Relaxed surfaces of Cu4B4TeSe7 (P1)

Miller indices refer to the conventional cell with roughly a = 7.5 Å, b = 6.1 Å, c = 6.2 Å, alpha = 90.0°, beta = 90.0°, gamma = 90.0°. A slab's termination, or an adsorbate's site, needn't be the most stable one. Unless it was free, the lattice is the bulk crystal's, which may come from another functional.

A (100) slab (8 B, 8 Cu, 14 Se and 2 Te atoms), relaxed in r2SCAN with the first 14 atoms held:
32
Lattice="6.068 0 0 -0.032 6.1776 0 0 0 27.5956" pbc="T T F"
Cu 6.007 0.555 11.009
B 2.901 2.659 10.983
Se 2.311 0.648 11.099
Se 2.283 3.746 12.657
B 2.91 5.739 12.747
Cu 5.974 3.628 12.845
Se 4.999 5.811 12.994
Te 1.997 0.384 14.602
Cu 2.918 2.699 14.716
B 5.79 0.408 14.756
Se 5.264 2.461 14.872
Se 5.243 5.508 16.478
B 5.855 3.487 16.591
Cu 2.906 5.57 16.673
Te 1.938 0.006 6.618
Se 5.394 2.33 7.504
B 0.201 0.507 7.768
Cu 3.082 1.867 7.824
Se 5.283 5.454 9.024
Cu 2.846 5.698 8.99
B 5.945 3.444 9.17
Se 2.032 3.419 9.275
Se 5.041 2.712 10.88
Se 1.929 3.434 16.746
Se 4.995 2.72 18.299
B 2.851 2.691 18.444
Cu 5.857 0.471 18.567
Se 2.201 0.689 18.636
Cu -0.005 4.267 19.747
B 3.201 5.611 19.803
Se 2.292 3.815 20.111
Se 4.852 6.028 20.689

A (100) slab (8 B, 8 Cu, 14 Se and 2 Te atoms), relaxed in r2SCAN with the first 15 atoms held:
32
Lattice="6.068 0 0 -0.032 6.1776 0 0 0 27.6674" pbc="T T F"
Te 1.997 0.384 10.903
Cu 2.918 2.699 11.017
B 5.79 0.408 11.057
Se 5.264 2.461 11.173
Se 5.243 5.508 12.779
B 5.855 3.487 12.892
Cu 2.906 5.57 12.974
Se 1.919 3.431 13.066
Se 4.956 2.727 14.602
Cu 5.927 0.555 14.782
B 2.822 2.658 14.756
Se 2.231 0.648 14.872
Se 2.204 3.745 16.43
B 2.83 5.739 16.52
Cu 5.895 3.628 16.618
Se 4.955 2.95 6.914
Se 2.379 0.732 7.396
B 3.284 2.516 7.746
Cu 0.088 1.168 7.838
Se 2.254 3.781 8.915
B 2.93 5.758 9.039
Cu 5.905 3.548 9.061
Se 5.031 5.812 9.29
Se 4.933 5.796 16.73
Te 1.962 0.368 18.41
B 5.738 0.384 18.484
Se 5.134 2.411 18.636
Cu 2.725 2.756 18.602
B 0.104 3.627 19.854
Cu 2.966 4.902 19.967
Se 5.248 5.42 20.176
Se 1.698 3.151 20.818

A (001) slab (8 B, 8 Cu, 14 Se and 2 Te atoms), relaxed in r2SCAN with the first 16 atoms held:
32
Lattice="6.068 0 0 0.0796 7.4716 0 0 0 24.8026" pbc="T T F"
Cu 3.065 4.59 10.239
Se 5.402 4.785 10.177
B 2.99 1.044 10.408
Se 5.079 0.797 10.48
Te 2.125 6.661 11.23
B 5.917 6.507 11.255
Cu 6.054 2.782 11.402
Se 2.358 2.692 11.495
Se 5.391 6.391 13.308
B 2.949 2.808 13.505
Cu 3.045 6.547 13.546
Se 5.083 2.962 13.574
Se 2.046 4.498 14.277
B 5.983 4.671 14.334
Cu 6.022 0.946 14.475
Se 2.331 1.134 14.592
Se 5.61 6.467 7.014
Se 5.071 3.107 7.426
Cu 3.417 6.802 7.681
Se 2.098 4.782 7.934
B 3.216 3.177 8.144
Cu 5.969 1.005 8.248
B 5.971 4.856 8.159
Se 2.333 1.367 8.467
Se 5.332 5.009 16.281
Cu 2.943 4.68 16.486
B 2.92 1.193 16.614
B 0.077 6.841 16.648
Se 5.068 1.05 16.771
Cu 0.354 3.038 17.103
Te 2.071 6.789 17.539
Se 2.544 2.759 17.804

A (10-1) slab (12 B, 12 Cu, 21 Se and 3 Te atoms), relaxed in r2SCAN with the first 16 atoms held:
48
Lattice="6.068 0 0 0.1115 9.6945 0 0 0 27.8337" pbc="T T F"
Se 2.39 1.661 11.905
Cu 6.086 1.789 11.891
Cu 3.097 3.924 12.147
Se 5.434 4.114 12.223
Cu 0.097 8.111 13.089
Se 2.474 8.181 13.3
B 2.981 0.469 13.529
Se 5.115 0.545 13.68
B 5.949 4.754 14.151
Te 2.157 4.888 14.231
Se 5.191 6.605 14.677
B 3.101 6.842 14.779
Se 2.078 1.28 15.201
B 6.015 1.378 15.355
Se 5.423 3.357 15.66
Cu 3.077 3.325 15.943
Se 2.512 5.248 6.973
Cu 0.477 6.178 7.533
Se 5.382 8.166 7.495
Cu 3.195 7.349 7.643
Se 2.465 2.423 8.528
B 2.969 4.419 8.764
Se 5.195 4.583 8.905
Cu 0.202 2.535 9.029
Te 2.142 8.861 9.327
B 5.897 8.641 9.377
Se 5.076 0.802 9.965
B 3.013 1.086 9.99
Se 2.128 5.251 10.484
B 6.068 5.359 10.604
Se 5.446 7.311 10.958
Cu 3.078 7.346 11.094
Se 2.507 7.555 16.634
Cu 0.087 7.537 16.873
Se 5.412 0.273 17.004
Cu 3.143 1.036 17.307
Cu 6.102 4.067 17.818
Se 2.342 4.347 17.913
B 3.022 6.296 18.158
Se 5.082 6.083 18.446
B 3.279 2.695 18.507
B 5.924 0.963 18.907
B 0.204 7.548 19.076
Se 5.04 2.72 19.458
Cu 3.227 8.917 19.565
Te 1.937 1.332 19.703
Se 2.006 6.965 19.814
Se 5.463 9.051 20.114

A (10-1) slab (12 B, 12 Cu, 21 Se and 3 Te atoms), relaxed in r2SCAN with the first 16 atoms held:
48
Lattice="6.068 0 0 0.1115 9.6945 0 0 0 27.8337" pbc="T T F"
Se 2.39 1.661 11.905
Cu 6.086 1.789 11.891
Cu 3.097 3.924 12.147
Se 5.434 4.114 12.223
Cu 0.097 8.111 13.089
Se 2.474 8.181 13.3
B 2.981 0.469 13.529
Se 5.115 0.545 13.68
B 5.949 4.754 14.151
Te 2.157 4.888 14.231
Se 5.191 6.605 14.677
B 3.101 6.842 14.779
Se 2.078 1.28 15.201
B 6.015 1.378 15.355
Se 5.423 3.357 15.66
Cu 3.077 3.325 15.943
Se 2.545 5.221 6.957
Cu 0.556 6.227 7.518
Se 5.366 8.158 7.508
Cu 3.155 7.347 7.642
Se 2.47 2.423 8.53
B 2.995 4.416 8.767
Se 5.205 4.591 8.897
Cu 0.205 2.538 9.025
Te 2.133 8.86 9.338
B 5.894 8.643 9.386
Se 5.075 0.808 9.966
B 3.017 1.089 9.989
Se 2.133 5.249 10.479
B 6.073 5.357 10.599
Se 5.446 7.307 10.964
Cu 3.08 7.341 11.095
Se 2.505 7.555 16.632
Cu 6.153 7.538 16.877
Se 5.404 0.272 17.001
Cu 3.135 1.023 17.304
Cu 6.099 4.069 17.815
Se 2.337 4.35 17.911
B 3.023 6.301 18.16
B 3.281 2.7 18.484
Se 5.076 6.083 18.453
B 5.912 0.958 18.9
B 0.204 7.552 19.069
Se 5.032 2.72 19.448
Cu 3.227 8.902 19.575
Te 1.936 1.316 19.667
Se 1.999 6.954 19.817
Se 5.462 9.051 20.115

A (20-1) slab (16 B, 16 Cu, 28 Se and 4 Te atoms), relaxed in r2SCAN with the first 28 atoms held:
64
Lattice="6.068 0 0 0.1435 14.4385 0 0 0 28.1625" pbc="T T F"
B 3.013 4.464 11.418
Se 5.466 8.335 11.388
Cu 3.141 11.65 11.442
B 3.022 0.915 11.503
Se 5.147 4.485 11.586
Se 2.11 4.677 13.264
B 6.047 4.719 13.442
B 5.981 8.304 13.419
Se 2.39 0.838 13.475
Cu 0.018 0.964 13.504
Te 2.189 8.404 13.538
Cu 0.129 11.823 13.524
Se 2.506 11.82 13.745
Cu 3.097 2.894 14.45
Se 5.455 6.487 14.382
Se 5.222 9.878 14.526
Se 5.434 3.048 14.585
Cu 3.109 6.363 14.639
B 3.124 13.616 14.615
B 3.133 10.067 14.7
Se 5.258 13.637 14.783
Se 2.221 13.83 16.461
B 5.949 3.017 16.616
B 6.158 13.871 16.639
Te 2.157 3.118 16.735
Cu 0.097 6.537 16.72
Se 2.502 9.99 16.672
Cu 0.13 10.116 16.701
Se 2.377 7.88 7.347
Cu 0.161 7.776 8.016
Se 4.96 5.846 8.131
Se 5.063 9.795 8.468
B 3.378 6.828 8.762
B 3.315 8.779 8.905
Se 2.089 10.126 9.964
Cu 6.001 6.246 10.213
B 6.119 9.908 10.227
Te 2.231 13.722 10.195
Se 2.285 6.045 10.299
Se 2.529 2.672 10.472
B 0.193 13.443 10.938
Cu 0.286 2.595 11.002
Cu 3.098 8.22 11.031
Se 5.119 0.678 11.275
Se 5.47 11.689 11.257
Se 2.477 6.558 16.899
Cu 3.251 1.083 17.484
Se 5.52 1.185 17.641
Se 5.516 12.225 17.742
Se 5.168 4.568 17.751
B 3.13 8.317 17.806
B 3.028 4.829 17.929
Se 5.257 8.358 17.91
Cu 3.077 12.049 17.875
B 0.424 11.875 19.447
Cu 0.198 5.449 19.679
Se 2.286 8.589 19.667
Se 2.439 4.699 19.846
B 6.127 8.597 19.791
Cu 3.322 10.677 20.065
Te 2.171 12.908 20.151
Cu 3.575 6.614 20.419
Se 5.636 10.468 20.602
Se 5.683 7.18 21.151
